Relaxed crystal structures

Tl2CeCu2S4 (C2/m), relaxed in HSE06:
{"group": "C2/m", "cell": {"a": 14.336, "b": 3.984, "c": 7.733, "beta": 109.52}, "sites": [["Tl", "4i", 0.1413, 0, 0.5821], ["Ce", "2a", 0, 0, 0], ["Cu", "4i", 0.3189, 0, 0.0119], ["S", "4i", 0.1989, 0, 0.1684], ["S", "4i", 0.4784, 0, 0.2242]]}

Tl2CeCu2Se4 (C2/m), relaxed in HSE06:
{"group": "C2/m", "cell": {"a": 14.823, "b": 4.12, "c": 7.981, "beta": 109.35}, "sites": [["Tl", "4i", 0.1397, 0, 0.5804], ["Ce", "2a", 0, 0, 0], ["Cu", "4i", 0.3177, 0, 0.0095], ["Se", "4i", 0.2001, 0, 0.1784], ["Se", "4i", 0.4791, 0, 0.2312]]}

K2CeCu2S4 (C2/m), relaxed in HSE06:
{"group": "C2/m", "cell": {"a": 14.374, "b": 3.986, "c": 7.552, "beta": 109.8}, "sites": [["K", "4i", 0.1372, 0, 0.5661], ["Ce", "2a", 0, 0, 0], ["Cu", "4i", 0.3203, 0, 0.013], ["S", "4i", 0.1987, 0, 0.1717], ["S", "4i", 0.4803, 0, 0.2323]]}

Tl2CeAg2S4 (C2/m), relaxed in HSE06:
{"group": "C2/m", "cell": {"a": 15.034, "b": 4.143, "c": 7.713, "beta": 111.68}, "sites": [["Tl", "4i", 0.1402, 0, 0.5659], ["Ce", "2a", 0, 0, 0], ["Ag", "4i", 0.322, 0, 0.0222], ["S", "4i", 0.1945, 0, 0.1916], ["S", "4i", 0.4955, 0, 0.2309]]}

Tl2CeCu2S4 (C2/m), relaxed in r2SCANh:
{"group": "C2/m", "cell": {"a": 14.342, "b": 3.966, "c": 7.682, "beta": 109.44}, "sites": [["Tl", "4i", 0.1409, 0, 0.5758], ["Ce", "2a", 0, 0, 0], ["Cu", "4i", 0.3186, 0, 0.0125], ["S", "4i", 0.1997, 0, 0.1677], ["S", "4i", 0.476, 0, 0.2274]]}

Tl2CeCu2Se4 (C2/m), relaxed in r2SCAN:
{"group": "C2/m", "cell": {"a": 14.87, "b": 4.096, "c": 7.954, "beta": 109.28}, "sites": [["Tl", "4i", 0.1389, 0, 0.573], ["Ce", "2a", 0, 0, 0], ["Cu", "4i", 0.317, 0, 0.0101], ["Se", "4i", 0.2016, 0, 0.1773], ["Se", "4i", 0.4753, 0, 0.2346]]}
